Relaxed crystal structures

LaY2Ni (Pnma), relaxed in r2SCAN:
{"group": "Pnma", "cell": {"a": 6.978, "b": 10.026, "c": 6.457}, "sites": [["La", "4c", 0.0491, 0.25, 0.1401], ["Y", "8d", 0.1633, 0.0691, 0.679], ["Ni", "4c", 0.3782, 0.25, 0.9408]]}

Y2ThCo (Pnma), relaxed in r2SCAN:
{"group": "Pnma", "cell": {"a": 6.969, "b": 9.795, "c": 6.296}, "sites": [["Y", "8d", 0.1624, 0.0704, 0.1799], ["Th", "4c", 0.0607, 0.25, 0.6597], ["Co", "4c", 0.3672, 0.25, 0.4822]]}

Y2ThNi (Pnma), relaxed in r2SCAN:
{"group": "Pnma", "cell": {"a": 6.916, "b": 9.905, "c": 6.367}, "sites": [["Th", "4c", 0.046, 0.25, 0.1531], ["Y", "8d", 0.1735, 0.0694, 0.6741], ["Ni", "4c", 0.3762, 0.25, 0.9572]]}
